Relaxed structures from a DFT study of one Mg atom on free-standing monolayer 1H-MoSe2 with two Se vacancies, one in each face and as close as they can be

They can include metastable forms and reference structures, such as a clean host or a free molecule. Learned potentials proposed many of the starting structures, and made any amorphous part.

A slab (MgMo27Se52), relaxed in r2SCAN+rVV10:
80
Lattice="14.8664 8.5831 0 -14.8664 8.5831 0 0 0 17" pbc="T T F"
Se 1.587 2.836 6.612
Se -4.921 2.87 6.63
Se -1.595 2.853 6.602
Se 4.916 2.868 6.633
Se -6.619 5.746 6.626
Se -3.304 5.737 6.619
Se 3.301 5.729 6.623
Se 6.618 5.744 6.628
Se -9.937 5.758 6.615
Se 0 5.763 6.614
Se 9.941 5.76 6.619
Se -8.339 8.616 6.633
Se -4.985 8.609 6.624
Se -1.666 8.608 6.612
Se 1.666 8.606 6.612
Se 4.985 8.605 6.625
Se 8.338 8.616 6.634
Se -6.624 11.468 6.624
Se -3.305 11.473 6.611
Se 0 11.454 6.595
Se 3.308 11.468 6.61
Se 6.623 11.465 6.623
Se 1.637 14.345 6.578
Se -1.627 14.351 6.584
Se -11.776 8.62 6.655
Se 11.77 8.623 6.652
Mo 1.634 12.424 8.25
Mo 0.013 15.358 8.18
Mo -1.338 1.043 8.28
Mo 1.322 1.02 8.294
Mo -6.592 3.834 8.281
Mo -3.274 3.826 8.279
Mo 3.268 3.818 8.283
Mo 6.59 3.832 8.283
Mo -0.003 3.861 8.282
Mo -8.29 6.701 8.278
Mo -4.961 6.697 8.277
Mo -1.655 6.706 8.272
Mo 1.654 6.705 8.274
Mo 4.96 6.693 8.279
Mo 8.291 6.701 8.28
Mo -10.016 9.558 8.286
Mo -6.649 9.559 8.28
Mo -3.316 9.568 8.271
Mo 0 9.557 8.263
Mo 3.316 9.565 8.271
Mo 6.648 9.558 8.28
Mo 10.014 9.561 8.286
Mo -4.951 12.429 8.272
Mo -1.63 12.427 8.252
Mo 4.953 12.427 8.27
Mo -3.234 15.27 8.268
Mo 3.239 15.264 8.267
Se -4.924 2.878 9.934
Se 4.92 2.873 9.936
Se -6.618 5.749 9.931
Se -3.302 5.742 9.932
Se 3.299 5.737 9.933
Se 6.618 5.747 9.933
Se -9.945 5.753 9.926
Se -0.001 5.775 9.936
Se 9.949 5.756 9.926
Se -11.786 8.611 9.914
Se -8.33 8.611 9.93
Se -4.977 8.612 9.927
Se -1.66 8.614 9.925
Se 1.66 8.614 9.925
Se 4.977 8.609 9.928
Se 8.33 8.612 9.93
Se 11.788 8.618 9.916
Se -6.614 11.469 9.931
Se -3.291 11.482 9.921
Se 0.002 11.461 9.912
Se 3.293 11.48 9.92
Se 6.614 11.469 9.931
Se -1.574 14.378 9.907
Se 1.583 14.372 9.906
Se -1.593 2.873 9.963
Se 1.582 2.863 9.966
Mg -0.083 16.908 10.422

A slab (MgMo27Se52), relaxed in r2SCAN+rVV10:
80
Lattice="14.8664 8.5831 0 -14.8664 8.5831 0 0 0 17" pbc="T T F"
Se -1.716 3.268 6.704
Se 1.891 14.189 6.681
Se 4.862 2.839 6.844
Se -4.966 2.933 6.844
Se -9.823 5.7 6.834
Se 3.244 5.655 6.849
Se 6.554 5.713 6.845
Se 9.813 5.698 6.77
Se -6.595 5.777 6.844
Se -0.001 5.837 6.844
Se -3.358 5.925 6.817
Se -11.684 8.519 6.832
Se 4.97 8.54 6.839
Se -8.316 8.614 6.845
Se 1.663 8.61 6.841
Se 8.289 8.593 6.85
Se -4.988 8.705 6.836
Se -1.663 8.686 6.84
Se 3.382 11.382 6.827
Se 6.634 11.427 6.842
Se -6.662 11.477 6.844
Se 0.037 11.485 6.844
Se 1.461 2.64 6.925
Se 11.654 8.556 6.853
Se -3.273 11.554 6.852
Se -1.507 14.499 6.868
Mg -2.103 1.689 8.5
Mo 3.198 3.725 8.5
Mo 6.532 3.81 8.5
Mo -6.611 3.852 8.5
Mo -0.073 3.941 8.5
Mo -3.414 4.07 8.5
Mo 4.908 6.639 8.5
Mo 11.341 6.582 8.5
Mo -8.242 6.701 8.5
Mo 1.649 6.715 8.5
Mo 8.233 6.659 8.5
Mo -4.982 6.818 8.5
Mo -1.675 6.796 8.5
Mo 13.597 7.877 8.5
Mo -13.392 9.121 8.5
Mo -10.002 9.526 8.5
Mo 3.345 9.511 8.5
Mo 6.618 9.513 8.5
Mo -6.662 9.589 8.5
Mo -3.318 9.643 8.5
Mo 0.011 9.592 8.5
Mo 9.918 9.608 8.5
Mo 1.756 12.329 8.5
Mo -4.992 12.444 8.5
Mo 4.997 12.374 8.5
Mo -1.584 12.479 8.5
Mo 0.513 14.958 8.5
Mo 3.38 15.193 8.5
Se 1.461 2.64 10.076
Se 11.654 8.557 10.147
Se -3.273 11.554 10.148
Se -1.507 14.499 10.132
Se 4.862 2.839 10.156
Se -4.967 2.933 10.157
Se -9.823 5.7 10.165
Se 3.244 5.655 10.151
Se 6.554 5.713 10.156
Se 9.813 5.698 10.23
Se -6.595 5.777 10.156
Se -0.001 5.837 10.157
Se -3.358 5.925 10.183
Se -11.684 8.519 10.169
Se 4.97 8.54 10.161
Se -8.316 8.614 10.155
Se 1.663 8.61 10.159
Se 8.289 8.593 10.15
Se -4.988 8.705 10.164
Se -1.663 8.686 10.16
Se 3.382 11.382 10.173
Se 6.634 11.427 10.158
Se -6.662 11.477 10.156
Se 0.037 11.485 10.156
Se -1.716 3.268 10.296
Se 1.891 14.189 10.319

A slab (MgMo27Se52), relaxed in r2SCAN+rVV10:
80
Lattice="14.8664 8.5831 0 -14.8664 8.5831 0 0 0 17" pbc="T T F"
Se -1.64 3.128 6.642
Se 11.384 8.507 6.814
Se -3.336 5.78 6.943
Se 0.018 5.798 6.929
Se 9.865 11.469 6.914
Se 1.702 14.348 6.922
Se 1.633 2.724 6.97
Se 3.284 5.701 6.986
Se 6.585 5.716 6.998
Se -9.923 5.751 7.009
Se -6.627 5.766 6.986
Se -11.675 8.578 7.021
Se -8.298 8.608 7.017
Se -4.97 8.63 7.007
Se -1.669 8.63 6.984
Se 1.638 8.612 6.987
Se 4.921 8.582 6.99
Se 8.191 8.582 6.959
Se -9.927 11.432 7.003
Se -6.617 11.455 7.015
Se -3.277 11.5 7.02
Se -0.015 11.485 6.996
Se 3.299 11.46 6.989
Se 6.582 11.46 6.986
Se -4.973 14.289 6.992
Se -1.592 14.415 6.984
Mg -1.243 0.818 7.433
Mo -3.312 3.797 8.519
Mo 0.031 3.827 8.502
Mo -6.612 3.841 8.621
Mo 3.268 3.778 8.638
Mo -4.962 6.704 8.641
Mo -1.658 6.691 8.605
Mo 1.639 6.69 8.632
Mo 4.928 6.671 8.648
Mo 8.247 6.685 8.64
Mo 11.547 6.692 8.621
Mo 6.574 9.541 8.64
Mo -0.013 9.564 8.649
Mo 9.854 9.587 8.57
Mo 1.644 12.427 8.631
Mo 0.113 15.357 8.618
Mo 6.587 3.817 8.665
Mo -11.593 6.693 8.666
Mo -8.272 6.697 8.663
Mo -13.353 9.419 8.735
Mo -9.97 9.542 8.669
Mo -6.628 9.555 8.674
Mo -3.304 9.574 8.663
Mo 3.284 9.552 8.651
Mo -4.959 12.417 8.669
Mo 4.944 12.416 8.651
Mo -1.617 12.485 8.661
Se -1.588 2.513 9.901
Mo 14.075 8.562 10.014
Se -4.927 2.879 10.236
Se -3.288 5.664 10.237
Se -0.027 5.676 10.235
Se 11.531 8.603 10.231
Se 1.551 2.812 10.281
Se 4.913 2.866 10.315
Se -9.92 5.735 10.316
Se -6.603 5.735 10.3
Se 3.268 5.7 10.295
Se 6.59 5.737 10.307
Se 9.908 5.749 10.301
Se -8.296 8.599 10.325
Se -4.955 8.598 10.316
Se -1.657 8.58 10.297
Se 1.632 8.587 10.303
Se 4.931 8.585 10.305
Se 8.252 8.614 10.277
Se -6.619 11.462 10.329
Se -3.273 11.498 10.317
Se 0.004 11.481 10.302
Se 3.288 11.465 10.304
Se 6.61 11.459 10.291
Se 1.624 14.347 10.312
Se -1.595 14.512 10.348
Se -11.666 8.587 10.358

A slab (MgMo27Se52), relaxed in r2SCAN+rVV10:
80
Lattice="14.8664 8.5831 0 -14.8664 8.5831 0 0 0 17" pbc="T T F"
Se -1.715 3.056 6.526
Mg -0.499 0.846 6.586
Se 1.602 2.691 6.79
Se -9.865 5.717 6.847
Se -0.024 5.708 6.85
Se -11.562 8.558 6.819
Se 1.693 14.386 6.771
Se -6.586 5.739 6.883
Se -3.326 5.735 6.884
Se 3.251 5.689 6.852
Se 6.573 5.725 6.882
Se 9.872 5.743 6.891
Se -8.244 8.596 6.874
Se -4.93 8.623 6.911
Se -1.668 8.626 6.906
Se 1.597 8.601 6.883
Se 4.91 8.58 6.869
Se 8.257 8.582 6.912
Se -9.915 11.434 6.853
Se 6.595 11.441 6.87
Se 9.875 11.425 6.878
Se -6.6 11.458 6.902
Se -3.257 11.55 6.94
Se -0.052 11.536 6.911
Se 3.269 11.466 6.869
Se -1.6 14.566 7.007
Se 11.692 8.647 7.121
Mo -0.035 3.702 8.415
Mo 3.256 3.745 8.484
Mo -6.62 3.825 8.535
Mo -3.324 3.755 8.482
Mo 6.573 3.813 8.533
Mo -11.518 6.682 8.494
Mo -8.247 6.684 8.528
Mo -1.659 6.666 8.524
Mo 1.61 6.651 8.515
Mo 4.895 6.658 8.519
Mo -13.254 9.286 8.481
Mo -9.926 9.534 8.517
Mo 3.262 9.547 8.525
Mo 6.561 9.533 8.529
Mo 4.946 12.408 8.516
Mo 1.634 12.479 8.517
Mo 0.317 15.53 8.494
Mo -4.945 6.692 8.554
Mo 8.211 6.661 8.567
Mo 11.375 6.708 8.647
Mo -6.609 9.545 8.552
Mo -3.293 9.598 8.575
Mo -0.023 9.59 8.557
Mo 9.86 9.576 8.61
Mo -4.968 12.439 8.571
Mo -1.624 12.574 8.576
Mo 13.303 8.72 9.055
Se -1.631 2.549 10.022
Se 1.561 2.696 10.083
Se -0.029 5.596 10.124
Se 4.9 2.85 10.168
Se -4.959 2.915 10.21
Se -9.892 5.723 10.176
Se -6.607 5.735 10.198
Se -3.283 5.661 10.17
Se 3.241 5.653 10.157
Se 6.529 5.713 10.196
Se -11.606 8.559 10.184
Se -8.277 8.59 10.19
Se -4.945 8.607 10.215
Se -1.65 8.586 10.205
Se 1.619 8.572 10.184
Se 4.896 8.574 10.178
Se 8.163 8.593 10.216
Se -6.638 11.448 10.203
Se 6.579 11.448 10.182
Se 3.272 11.475 10.168
Se -3.265 11.552 10.222
Se -0.004 11.552 10.2
Se 1.693 14.403 10.201
Se -1.497 14.842 10.203
Se 9.795 5.688 10.288
Se 11.271 8.535 10.474
